Relaxed structures from a DFT study of Ir on Ru's site at the basal ⟨a⟩ edge dislocation in Ru (P63/mmc)

They can include metastable forms and reference structures, such as a clean host or a free molecule. Learned potentials proposed many of the starting structures, and made any amorphous part.

The defect in the dipole's cell (IrRu743), relaxed in PBEsol with the first 504 atoms held:
744
Lattice="41.8698 0 0 0.0729 25.5336 2.3305 0 0 9.3219" pbc="T T T"
Ru 9.901 5.577 0.554
Ru 4.471 1.298 0.74
Ru 15.733 1.311 0.733
Ru 7.262 1.406 0.698
Ru 10.095 1.443 0.69
Ru 12.938 1.419 0.696
Ru 4.173 5.471 0.749
Ru 16.022 5.474 0.738
Ru 7.103 5.578 0.681
Ru 13.245 5.621 0.669
Ru 35.215 0.752 0.82
Ru 37.989 0.869 0.803
Ru 40.768 1.008 0.784
Ru 1.676 1.15 0.764
Ru 18.534 1.159 0.763
Ru 29.698 4.915 0.788
Ru 32.416 4.92 0.789
Ru 26.981 4.971 0.786
Ru 35.134 4.976 0.785
Ru 24.264 5.072 0.781
Ru 37.849 5.077 0.781
Ru 21.541 5.201 0.775
Ru 40.57 5.202 0.775
Ru 1.43 5.335 0.768
Ru 18.815 5.339 0.767
Ru 8.628 3.496 1.405
Ru 11.547 3.532 1.365
Ru 0.19 3.17 1.537
Ru 20.036 3.173 1.536
Ru 2.963 3.311 1.514
Ru 17.249 3.324 1.504
Ru 5.788 3.47 1.456
Ru 14.428 3.473 1.461
Ru 31.063 7.032 1.546
Ru 25.691 7.139 1.548
Ru 28.376 7.061 1.546
Ru 33.751 7.065 1.547
Ru 36.436 7.144 1.549
Ru 36.339 11.405 1.531
Ru 38.963 11.541 1.546
Ru 38.817 15.85 1.534
Ru 28.304 2.821 1.577
Ru 31.051 2.791 1.58
Ru 33.801 2.825 1.576
Ru 25.554 2.906 1.566
Ru 36.548 2.911 1.566
Ru 22.799 3.031 1.552
Ru 39.3 3.033 1.553
Ru 23.013 7.254 1.551
Ru 39.115 7.257 1.551
Ru 20.35 7.39 1.56
Ru 41.782 7.389 1.557
Ru 2.553 7.53 1.575
Ru 17.712 7.539 1.58
Ru 5.15 7.698 1.622
Ru 15.136 7.723 1.636
Ru 41.578 11.687 1.561
Ru 2.316 11.837 1.58
Ru 17.971 11.848 1.583
Ru 4.92 11.984 1.602
Ru 15.368 11.998 1.605
Ru 7.533 12.089 1.621
Ru 10.146 12.115 1.636
Ru 12.755 12.094 1.623
Ru 41.43 16 1.55
Ru 2.19 16.139 1.56
Ru 4.835 16.262 1.568
Ru 7.493 16.35 1.574
Ru 15.468 16.273 1.569
Ru 10.153 16.38 1.577
Ru 12.812 16.356 1.575
Ru 7.663 7.888 1.708
Ru 12.62 7.874 1.74
Ru 10.159 7.818 1.769
Ru 11.422 5.6 2.842
Ru 8.68 5.588 2.918
Ru 8.665 1.425 3.028
Ru 11.523 1.447 3.008
Ru 14.332 1.374 3.049
Ru 5.598 5.536 3.048
Ru 36.601 0.806 3.144
Ru 39.378 0.937 3.123
Ru 0.287 1.079 3.105
Ru 19.927 1.083 3.104
Ru 3.072 1.224 3.084
Ru 17.135 1.235 3.081
Ru 5.876 1.366 3.051
Ru 28.34 4.937 3.118
Ru 31.057 4.91 3.119
Ru 33.775 4.941 3.117
Ru 25.622 5.018 3.114
Ru 36.492 5.023 3.114
Ru 22.904 5.135 3.109
Ru 39.209 5.138 3.109
Ru 0.062 5.268 3.103
Ru 20.179 5.269 3.102
Ru 2.804 5.402 3.094
Ru 17.424 5.408 3.087
Ru 14.637 5.551 3.055
Ru 33.728 9.185 3.083
Ru 36.386 9.271 3.089
Ru 39.031 9.393 3.096
Ru 20.483 9.535 3.108
Ru 41.662 9.532 3.106
Ru 2.405 9.682 3.123
Ru 17.877 9.694 3.126
Ru 38.906 13.695 3.076
Ru 41.514 13.845 3.095
Ru 2.259 13.991 3.11
Ru 4.883 14.128 3.126
Ru 15.413 14.139 3.127
Ru 7.516 14.218 3.138
Ru 12.781 14.225 3.141
Ru 10.149 14.255 3.145
Ru 38.666 18.003 3.083
Ru 41.309 18.143 3.099
Ru 2.106 18.274 3.105
Ru 4.784 18.389 3.108
Ru 15.529 18.399 3.109
Ru 7.47 18.469 3.11
Ru 10.157 18.503 3.111
Ru 12.845 18.476 3.11
Ru 38.25 22.219 3.148
Ru 41.029 22.362 3.119
Ru 1.918 22.499 3.104
Ru 4.67 22.621 3.091
Ru 15.664 22.633 3.09
Ru 7.418 22.709 3.08
Ru 10.166 22.745 3.076
Ru 12.916 22.717 3.08
Ru 33.83 0.711 3.159
Ru 4.992 9.849 3.151
Ru 15.295 9.866 3.158
Ru 7.577 9.971 3.202
Ru 10.145 9.992 3.228
Ru 12.716 9.982 3.209
Ru 10.095 3.496 3.707
Ru 12.965 3.523 3.729
Ru 4.374 3.387 3.818
Ru 15.847 3.402 3.819
Ru 7.219 3.535 3.766
Ru 6.004 24.78 3.836
Ru 14.339 24.794 3.835
Ru 8.776 24.852 3.818
Ru 11.563 24.857 3.816
Ru 29.679 2.797 3.911
Ru 32.426 2.8 3.909
Ru 26.929 2.857 3.902
Ru 35.174 2.863 3.902
Ru 24.178 2.965 3.89
Ru 37.924 2.969 3.89
Ru 21.42 3.101 3.875
Ru 40.679 3.101 3.876
Ru 1.574 3.241 3.858
Ru 18.645 3.248 3.851
Ru 29.719 7.038 3.877
Ru 32.407 7.041 3.877
Ru 35.094 7.098 3.878
Ru 24.351 7.192 3.88
Ru 37.776 7.198 3.88
Ru 21.679 7.32 3.885
Ru 40.451 7.322 3.884
Ru 1.236 7.458 3.894
Ru 19.028 7.463 3.896
Ru 3.858 7.61 3.922
Ru 16.419 7.627 3.931
Ru 37.652 11.47 3.869
Ru 40.271 11.614 3.884
Ru 1.012 11.762 3.901
Ru 3.618 11.914 3.922
Ru 16.671 11.926 3.925
Ru 6.225 12.043 3.942
Ru 14.065 12.057 3.946
Ru 40.121 15.926 3.873
Ru 0.873 16.07 3.886
Ru 3.511 16.205 3.895
Ru 16.792 16.215 3.895
Ru 6.163 16.311 3.901
Ru 14.141 16.321 3.902
Ru 8.823 16.374 3.906
Ru 11.482 16.376 3.906
Ru 39.795 20.197 3.889
Ru 0.649 20.329 3.881
Ru 3.369 20.455 3.876
Ru 16.955 20.466 3.876
Ru 6.086 20.557 3.871
Ru 8.803 20.618 3.868
Ru 11.521 20.618 3.868
Ru 14.239 20.567 3.871
Ru 36.747 24.236 3.919
Ru 39.541 24.381 3.892
Ru 0.451 24.524 3.873
Ru 3.228 24.663 3.855
Ru 17.116 24.674 3.852
Ru 6.408 7.809 3.983
Ru 13.884 7.835 4.021
Ru 8.841 12.116 3.961
Ru 11.449 12.112 3.962
Ru 8.9 7.882 4.086
Ru 11.399 7.853 4.086
Ru 10.269 5.571 5.209
Ru 13.051 5.58 5.301
Ru 40.768 1.008 5.445
Ru 1.677 1.151 5.426
Ru 18.533 1.158 5.423
Ru 4.471 1.296 5.399
Ru 15.732 1.314 5.398
Ru 7.263 1.408 5.362
Ru 10.099 1.441 5.35
Ru 12.938 1.415 5.354
Ru 29.699 4.918 5.45
Ru 32.417 4.917 5.449
Ru 26.981 4.971 5.446
Ru 35.133 4.976 5.447
Ru 24.264 5.072 5.442
Ru 37.85 5.078 5.442
Ru 21.542 5.2 5.436
Ru 40.57 5.203 5.437
Ru 1.424 5.335 5.429
Ru 18.805 5.34 5.428
Ru 4.2 5.466 5.408
Ru 16.055 5.485 5.403
Ru 6.974 5.611 5.356
Ru 35.058 9.222 5.416
Ru 37.711 9.328 5.423
Ru 40.349 9.462 5.431
Ru 1.101 9.605 5.444
Ru 19.177 9.613 5.447
Ru 37.604 13.618 5.395
Ru 40.21 13.77 5.416
Ru 0.951 13.918 5.433
Ru 3.57 14.062 5.449
Ru 39.986 18.074 5.423
Ru 0.77 18.21 5.434
Ru 3.444 18.335 5.437
Ru 6.126 18.435 5.439
Ru 14.188 18.442 5.44
Ru 8.813 18.493 5.441
Ru 11.502 18.498 5.441
Ru 0.54 22.431 5.442
Ru 3.295 22.563 5.428
Ru 17.041 22.574 5.428
Ru 6.044 22.671 5.416
Ru 8.793 22.734 5.408
Ru 11.54 22.739 5.406
Ru 14.29 22.681 5.415
Ru 35.215 0.753 5.481
Ru 37.99 0.869 5.463
Ru 3.703 9.761 5.466
Ru 16.585 9.782 5.469
Ru 6.28 9.925 5.505
Ru 14.003 9.938 5.516
Ru 16.725 14.076 5.45
Ru 6.198 14.183 5.463
Ru 8.833 14.246 5.474
Ru 14.098 14.19 5.466
Ru 11.465 14.251 5.474
Ru 39.644 22.291 5.46
Ru 8.864 9.995 5.552
Ru 11.425 9.997 5.553
Ru 8.654 3.524 6.037
Ru 5.778 3.46 6.131
Ru 11.563 3.492 6.06
Ru 14.411 3.491 6.104
Ru 10.173 24.868 6.145
Ru 28.303 2.821 6.237
Ru 31.052 2.791 6.241
Ru 33.8 2.825 6.238
Ru 25.555 2.905 6.227
Ru 36.549 2.911 6.227
Ru 22.8 3.03 6.213
Ru 39.301 3.033 6.214
Ru 0.189 3.17 6.199
Ru 20.034 3.174 6.195
Ru 2.968 3.313 6.171
Ru 17.253 3.323 6.17
Ru 31.063 7.032 6.207
Ru 25.691 7.139 6.209
Ru 28.375 7.061 6.207
Ru 33.75 7.065 6.208
Ru 36.436 7.144 6.209
Ru 23.013 7.254 6.212
Ru 39.115 7.258 6.212
Ru 20.35 7.39 6.219
Ru 41.782 7.389 6.219
Ru 2.556 7.528 6.234
Ru 17.717 7.541 6.242
Ru 36.338 11.404 6.192
Ru 38.963 11.541 6.207
Ru 41.578 11.687 6.222
Ru 2.316 11.837 6.241
Ru 17.971 11.849 6.244
Ru 38.818 15.85 6.194
Ru 41.43 15.999 6.211
Ru 2.19 16.139 6.221
Ru 4.835 16.262 6.229
Ru 7.493 16.349 6.235
Ru 15.468 16.273 6.23
Ru 10.152 16.38 6.238
Ru 12.812 16.356 6.235
Ru 38.414 20.13 6.224
Ru 41.158 20.264 6.215
Ru 2.01 20.394 6.209
Ru 4.727 20.509 6.204
Ru 15.597 20.52 6.204
Ru 7.445 20.594 6.2
Ru 10.162 20.626 6.198
Ru 12.879 20.6 6.2
Ru 38.146 24.308 6.234
Ru 40.931 24.453 6.213
Ru 1.84 24.595 6.194
Ru 18.507 24.604 6.193
Ru 4.617 24.726 6.174
Ru 15.727 24.736 6.174
Ru 7.388 24.823 6.159
Ru 12.949 24.831 6.153
Ru 5.148 7.696 6.282
Ru 15.139 7.734 6.302
Ru 4.92 11.984 6.263
Ru 15.369 11.998 6.266
Ru 7.533 12.088 6.28
Ru 10.145 12.115 6.297
Ru 12.755 12.094 6.286
Ru 10.139 7.82 6.431
Ru 7.669 7.877 6.381
Ru 12.633 7.89 6.387
Ru 8.727 5.606 7.514
Ru 11.46 5.591 7.553
Ru 3.073 1.223 7.745
Ru 17.135 1.237 7.741
Ru 5.872 1.363 7.715
Ru 8.673 1.441 7.674
Ru 11.529 1.432 7.689
Ru 14.325 1.382 7.705
Ru 5.578 5.539 7.727
Ru 14.614 5.551 7.693
Ru 33.728 9.184 7.744
Ru 38.906 13.695 7.737
Ru 38.669 18.001 7.742
Ru 7.418 22.709 7.742
Ru 10.167 22.744 7.737
Ru 12.915 22.716 7.74
Ru 33.826 0.711 7.824
Ru 36.601 0.808 7.803
Ru 39.378 0.937 7.785
Ru 0.286 1.079 7.766
Ru 19.926 1.083 7.765
Ru 28.34 4.937 7.779
Ru 31.057 4.91 7.78
Ru 33.775 4.941 7.779
Ru 25.622 5.018 7.775
Ru 36.492 5.023 7.775
Ru 22.904 5.135 7.77
Ru 39.209 5.138 7.77
Ru 0.06 5.268 7.764
Ru 20.178 5.269 7.763
Ru 2.807 5.401 7.752
Ru 17.427 5.41 7.752
Ru 36.386 9.271 7.75
Ru 39.031 9.393 7.757
Ru 20.483 9.535 7.768
Ru 41.662 9.532 7.768
Ru 2.405 9.682 7.783
Ru 17.878 9.694 7.788
Ru 4.992 9.846 7.812
Ru 15.296 9.871 7.82
Ru 41.515 13.844 7.756
Ru 2.259 13.991 7.771
Ru 4.883 14.127 7.786
Ru 15.413 14.14 7.789
Ru 7.516 14.219 7.8
Ru 12.781 14.225 7.801
Ru 10.149 14.255 7.806
Ru 41.309 18.143 7.761
Ru 2.105 18.275 7.767
Ru 4.785 18.389 7.769
Ru 15.53 18.399 7.77
Ru 7.469 18.47 7.771
Ru 10.158 18.503 7.772
Ru 12.845 18.476 7.771
Ru 38.255 22.221 7.804
Ru 41.028 22.362 7.781
Ru 1.919 22.499 7.765
Ru 4.671 22.622 7.751
Ru 15.664 22.633 7.752
Ru 7.572 9.978 7.861
Ru 10.147 9.992 7.889
Ru 12.711 9.979 7.872
Ru 7.233 3.523 8.403
Ru 10.09 3.501 8.373
Ru 12.978 3.547 8.415
Ru 21.419 3.101 8.536
Ru 40.678 3.101 8.538
Ru 1.576 3.241 8.517
Ru 18.647 3.249 8.515
Ru 4.365 3.387 8.488
Ru 15.836 3.402 8.469
Ru 29.719 7.039 8.538
Ru 32.407 7.04 8.538
Ru 35.094 7.1 8.539
Ru 24.351 7.193 8.541
Ru 37.776 7.197 8.541
Ru 21.679 7.32 8.545
Ru 40.451 7.322 8.545
Ru 37.652 11.469 8.53
Ru 40.271 11.614 8.545
Ru 40.12 15.926 8.534
Ru 0.873 16.071 8.547
Ru 39.789 20.197 8.549
Ru 0.649 20.33 8.542
Ru 3.37 20.455 8.537
Ru 16.956 20.466 8.537
Ru 6.086 20.557 8.532
Ru 8.803 20.615 8.529
Ru 11.521 20.622 8.529
Ru 14.238 20.566 8.532
Ru 0.45 24.524 8.534
Ru 3.229 24.663 8.515
Ru 17.116 24.675 8.513
Ru 6.003 24.781 8.498
Ru 8.778 24.85 8.479
Ru 14.338 24.793 8.495
Ru 11.565 24.858 8.479
Ru 29.678 2.797 8.571
Ru 32.425 2.8 8.572
Ru 26.929 2.857 8.563
Ru 35.175 2.863 8.563
Ru 24.178 2.964 8.551
Ru 37.923 2.969 8.551
Ru 1.237 7.458 8.554
Ru 19.03 7.463 8.559
Ru 3.858 7.607 8.583
Ru 16.42 7.631 8.595
Ru 1.012 11.762 8.562
Ru 3.618 11.912 8.583
Ru 16.671 11.928 8.587
Ru 6.224 12.047 8.604
Ru 8.841 12.112 8.62
Ru 11.449 12.118 8.625
Ru 14.064 12.053 8.607
Ru 3.511 16.204 8.556
Ru 16.792 16.216 8.557
Ru 6.163 16.312 8.562
Ru 14.141 16.32 8.564
Ru 8.823 16.373 8.567
Ru 11.483 16.377 8.567
Ru 36.747 24.234 8.578
Ru 39.541 24.382 8.554
Ru 6.411 7.811 8.66
Ru 13.888 7.837 8.66
Ru 8.905 7.877 8.739
Ru 11.405 7.865 8.753
Ru 35.058 9.221 10.077
Ru 37.71 9.328 10.084
Ru 40.349 9.461 10.092
Ru 1.102 9.605 10.105
Ru 19.177 9.613 10.107
Ru 3.701 9.763 10.126
Ru 16.581 9.779 10.133
Ru 37.604 13.62 10.057
Ru 40.21 13.77 10.077
Ru 0.951 13.918 10.094
Ru 3.57 14.063 10.11
Ru 16.725 14.075 10.112
Ru 6.198 14.181 10.124
Ru 8.833 14.248 10.134
Ru 11.465 14.249 10.136
Ru 14.098 14.192 10.126
Ru 39.985 18.074 10.086
Ru 0.77 18.21 10.094
Ru 3.444 18.335 10.098
Ru 6.126 18.434 10.101
Ru 14.188 18.444 10.101
Ru 8.813 18.495 10.102
Ru 11.502 18.497 10.102
Ru 39.642 22.291 10.123
Ru 0.54 22.431 10.102
Ru 3.295 22.563 10.089
Ru 17.041 22.575 10.089
Ru 6.044 22.671 10.077
Ru 8.793 22.735 10.068
Ru 11.541 22.739 10.069
Ru 14.289 22.68 10.076
Ru 6.283 9.923 10.167
Ru 14.004 9.938 10.177
Ru 8.863 10.001 10.21
Ru 11.424 9.991 10.218
Ru 4.617 24.724 10.837
Ru 15.725 24.739 10.833
Ru 7.392 24.823 10.816
Ru 12.953 24.833 10.817
Ru 10.167 24.869 10.807
Ru 38.411 20.131 10.888
Ru 41.159 20.264 10.876
Ru 2.01 20.394 10.87
Ru 4.728 20.509 10.865
Ru 15.597 20.52 10.865
Ru 7.445 20.593 10.861
Ru 10.162 20.626 10.859
Ru 12.88 20.6 10.861
Ru 38.145 24.309 10.896
Ru 40.932 24.453 10.874
Ru 1.84 24.595 10.855
Ru 18.506 24.604 10.854
Ru 26.879 0.746 0.822
Ru 29.654 0.679 0.839
Ru 32.44 0.684 0.839
Ru 24.102 0.865 0.804
Ru 21.319 1.009 0.784
Ru 31.078 15.543 1.43
Ru 28.514 15.554 1.447
Ru 28.44 11.313 1.516
Ru 31.072 11.28 1.512
Ru 33.706 11.315 1.518
Ru 25.809 11.398 1.53
Ru 23.187 11.537 1.545
Ru 33.652 15.555 1.457
Ru 25.923 15.66 1.502
Ru 36.232 15.684 1.505
Ru 23.342 15.843 1.53
Ru 20.737 16.003 1.55
Ru 20.575 11.69 1.563
Ru 18.111 16.149 1.561
Ru 28.597 17.647 2.938
Ru 31.089 17.721 2.884
Ru 33.557 17.657 2.936
Ru 28.468 13.443 3.032
Ru 31.078 13.42 3.021
Ru 33.689 13.445 3.038
Ru 26.083 17.813 3.021
Ru 36.076 17.834 3.035
Ru 25.491 0.802 3.143
Ru 22.711 0.936 3.125
Ru 28.409 9.181 3.082
Ru 31.069 9.156 3.08
Ru 25.753 9.265 3.088
Ru 23.109 9.389 3.096
Ru 25.852 13.54 3.052
Ru 36.302 13.548 3.054
Ru 23.249 13.69 3.074
Ru 20.645 13.848 3.094
Ru 18.035 14.001 3.112
Ru 23.503 17.997 3.073
Ru 20.869 18.149 3.099
Ru 18.207 18.285 3.106
Ru 23.964 22.217 3.148
Ru 21.184 22.365 3.123
Ru 18.419 22.508 3.105
Ru 28.27 0.706 3.165
Ru 31.045 0.668 3.172
Ru 26.803 22.05 3.215
Ru 35.439 22.073 3.188
Ru 29.653 22.044 3.259
Ru 32.563 22.011 3.284
Ru 29.757 11.285 3.843
Ru 32.388 11.289 3.844
Ru 29.798 15.539 3.765
Ru 32.36 15.54 3.766
Ru 27.219 15.599 3.804
Ru 34.943 15.607 3.812
Ru 24.637 15.757 3.848
Ru 27.032 7.095 3.877
Ru 27.124 11.348 3.852
Ru 35.023 11.35 3.855
Ru 24.496 11.462 3.867
Ru 21.88 11.613 3.884
Ru 19.273 11.769 3.903
Ru 37.52 15.77 3.852
Ru 22.044 15.926 3.871
Ru 19.426 16.078 3.886
Ru 25.162 20.056 3.915
Ru 37.018 20.066 3.911
Ru 22.413 20.199 3.89
Ru 19.677 20.338 3.882
Ru 25.484 24.225 3.92
Ru 22.684 24.381 3.895
Ru 19.899 24.529 3.872
Ru 34.242 19.923 3.965
Ru 28.155 19.957 4.01
Ru 28.28 24.123 3.965
Ru 31.118 24.094 3.969
Ru 33.954 24.125 3.957
Ru 30.944 19.965 4.113
Ru 29.825 17.68 5.234
Ru 32.325 17.655 5.233
Ru 27.339 17.704 5.301
Ru 34.816 17.721 5.332
Ru 21.319 1.009 5.445
Ru 27.08 9.216 5.415
Ru 29.738 9.161 5.411
Ru 32.398 9.161 5.412
Ru 24.429 9.323 5.422
Ru 21.794 9.46 5.431
Ru 29.772 13.424 5.356
Ru 32.381 13.419 5.357
Ru 27.157 13.481 5.372
Ru 34.997 13.49 5.376
Ru 24.551 13.612 5.392
Ru 21.948 13.769 5.415
Ru 19.341 13.925 5.434
Ru 24.803 17.912 5.383
Ru 37.365 17.921 5.395
Ru 22.192 18.075 5.422
Ru 19.541 18.218 5.433
Ru 16.869 18.346 5.438
Ru 19.799 22.438 5.443
Ru 26.879 0.745 5.482
Ru 29.655 0.68 5.501
Ru 32.443 0.683 5.5
Ru 24.102 0.865 5.465
Ru 25.369 22.138 5.498
Ru 36.843 22.144 5.501
Ru 22.573 22.291 5.466
Ru 28.253 22.011 5.588
Ru 31.121 22.039 5.612
Ru 33.997 21.998 5.554
Ru 31.078 15.544 6.09
Ru 28.507 15.555 6.111
Ru 33.646 15.562 6.115
Ru 28.44 11.311 6.177
Ru 31.072 11.281 6.172
Ru 33.706 11.316 6.179
Ru 25.809 11.399 6.19
Ru 23.186 11.537 6.206
Ru 20.576 11.691 6.223
Ru 25.926 15.672 6.158
Ru 36.231 15.682 6.166
Ru 23.344 15.844 6.192
Ru 20.738 16.004 6.21
Ru 18.111 16.149 6.222
Ru 23.794 20.129 6.23
Ru 21.039 20.269 6.216
Ru 18.315 20.404 6.209
Ru 24.082 24.304 6.237
Ru 21.291 24.456 6.213
Ru 26.577 19.989 6.26
Ru 35.617 19.996 6.272
Ru 29.694 24.09 6.31
Ru 32.552 24.109 6.291
Ru 26.886 24.163 6.269
Ru 35.342 24.167 6.268
Ru 32.533 19.946 6.404
Ru 29.795 19.933 6.482
Ru 33.562 17.646 7.607
Ru 28.604 17.669 7.58
Ru 31.068 17.714 7.553
Ru 28.409 9.181 7.743
Ru 31.068 9.156 7.741
Ru 25.753 9.265 7.749
Ru 28.466 13.443 7.694
Ru 31.076 13.42 7.682
Ru 33.689 13.445 7.697
Ru 25.852 13.539 7.71
Ru 36.302 13.548 7.715
Ru 23.25 13.69 7.735
Ru 26.081 17.811 7.672
Ru 36.074 17.832 7.695
Ru 23.507 17.999 7.74
Ru 28.265 0.705 7.822
Ru 31.051 0.668 7.833
Ru 25.493 0.8 7.807
Ru 22.711 0.936 7.785
Ru 23.109 9.389 7.757
Ru 20.645 13.848 7.755
Ru 18.034 14.002 7.773
Ru 20.87 18.148 7.758
Ru 18.207 18.284 7.767
Ru 23.969 22.215 7.814
Ru 21.182 22.366 7.782
Ru 18.419 22.508 7.766
Ru 32.59 22.04 7.915
Ru 26.788 22.065 7.855
Ru 35.429 22.062 7.863
Ru 29.671 22.006 7.952
Ru 29.799 15.543 8.42
Ru 32.361 15.533 8.43
Ru 27.032 7.093 8.539
Ru 27.124 11.345 8.513
Ru 29.757 11.288 8.503
Ru 32.388 11.287 8.505
Ru 35.023 11.352 8.515
Ru 24.496 11.464 8.528
Ru 21.88 11.613 8.545
Ru 27.219 15.591 8.457
Ru 34.94 15.609 8.472
Ru 24.638 15.756 8.506
Ru 37.522 15.768 8.514
Ru 22.044 15.926 8.532
Ru 19.427 16.078 8.547
Ru 19.677 20.338 8.543
Ru 19.899 24.53 8.534
Ru 19.273 11.769 8.564
Ru 27.983 19.931 8.646
Ru 34.115 19.955 8.641
Ru 25.191 20.064 8.576
Ru 37.044 20.062 8.57
Ru 22.404 20.199 8.551
Ru 28.28 24.119 8.622
Ru 31.123 24.093 8.629
Ru 33.956 24.128 8.622
Ru 25.484 24.229 8.584
Ru 22.684 24.38 8.555
Ru 31.312 19.961 8.765
Ru 29.839 17.666 9.891
Ru 32.327 17.659 9.899
Ru 29.773 13.418 10.017
Ru 32.381 13.423 10.019
Ru 27.158 13.482 10.033
Ru 34.998 13.485 10.036
Ir 27.333 17.714 9.974
Ru 34.818 17.719 9.981
Ru 24.788 17.905 10.047
Ru 27.08 9.218 10.076
Ru 29.738 9.159 10.072
Ru 32.398 9.162 10.073
Ru 24.429 9.322 10.083
Ru 21.794 9.46 10.093
Ru 24.549 13.609 10.053
Ru 21.948 13.769 10.076
Ru 19.34 13.925 10.095
Ru 37.365 17.924 10.056
Ru 22.189 18.075 10.081
Ru 19.539 18.218 10.095
Ru 16.869 18.346 10.099
Ru 22.57 22.291 10.124
Ru 19.799 22.439 10.104
Ru 28.241 21.995 10.227
Ru 33.983 22.01 10.239
Ru 25.378 22.139 10.17
Ru 36.852 22.145 10.154
Ru 31.127 22.036 10.268
Ru 26.597 20.001 10.949
Ru 35.639 19.994 10.915
Ru 23.789 20.13 10.887
Ru 21.04 20.27 10.877
Ru 18.315 20.404 10.87
Ru 26.892 24.157 10.934
Ru 35.345 24.169 10.926
Ru 24.082 24.303 10.898
Ru 21.291 24.456 10.874
Ru 29.689 24.106 10.952
Ru 32.544 24.093 10.967
Ru 29.762 19.948 11.087
Ru 32.481 19.928 11.132
